Relaxed structures: Fm-3m Au(111) on Pm-3m YPd3(111)

4 cells of Au(111) on 1 of YPd3(111), with [1-10] along [10-1]; the film is strained by −0.7% and −0.7% in the plane and +1.0% along its normal. The learned potential PET-MAD placed the film on the substrate, for up to three pairs of terminations. DFT then relaxed up to 6 Å on each side of the interface, with the rest of the substrate held and the rest of the film rigid, and the same atoms of each slab alone.

The interface (Au20Pd15Y5), relaxed in r2SCAN+rVV10:
40
Lattice="5.7742 0 0 -2.8871 5.0006 0 0 0 34.56" pbc="T T F"
Y 0.001 3.341 6.54
Pd 1.441 0.837 6.649
Pd 4.325 0.841 6.649
Pd 2.886 3.338 6.649
Y 5.77 0.002 8.949
Pd -1.433 2.512 8.93
Pd 1.431 2.51 8.93
Pd -0.003 4.99 8.93
Pd 0 1.667 11.286
Y 2.887 1.667 11.286
Pd -1.443 4.167 11.286
Pd 1.444 4.167 11.286
Pd 1.459 0.838 13.632
Pd 4.319 0.838 13.628
Pd 2.889 3.315 13.632
Y 0.001 3.331 13.654
Y 2.886 4.998 15.872
Pd 2.888 0.019 16.006
Pd 1.462 2.486 16.008
Pd 4.311 2.484 16.006
Au 0.008 1.671 18.337
Au 2.896 1.656 18.334
Au -1.424 4.15 18.325
Au 1.44 4.15 18.337
Au 1.44 0.828 20.727
Au 4.328 0.826 20.728
Au 2.882 3.326 20.727
Au -0.005 3.328 20.774
Au 2.861 0.004 23.11
Au 5.748 0.004 23.11
Au 1.418 2.504 23.11
Au 4.305 2.504 23.11
Au -0.026 1.666 25.508
Au 2.861 1.666 25.508
Au -1.469 4.166 25.508
Au 1.418 4.166 25.508
Au 1.419 0.834 27.966
Au 4.306 0.834 27.966
Au -0.024 3.334 27.966
Au 2.863 3.334 27.966

The strained slab of Fm-3m Au(111) alone (Au20), relaxed in r2SCAN+rVV10:
20
Lattice="5.7742 0 0 -2.8871 5.0006 0 0 0 23.04" pbc="T T F"
Au -0.044 1.683 6.749
Au 2.843 1.683 6.749
Au -1.488 4.183 6.749
Au 1.399 4.183 6.749
Au 1.423 0.83 9.155
Au 4.31 0.831 9.155
Au -0.02 3.331 9.156
Au 2.867 3.331 9.155
Au 1.44 2.482 11.524
Au 4.327 2.482 11.524
Au -0.004 4.983 11.524
Au 2.884 4.983 11.524
Au -0.003 1.645 13.922
Au 2.884 1.645 13.922
Au -1.447 4.145 13.922
Au 1.44 4.145 13.922
Au 1.441 0.813 16.379
Au 4.329 0.813 16.379
Au -0.002 3.313 16.379
Au 2.885 3.313 16.379
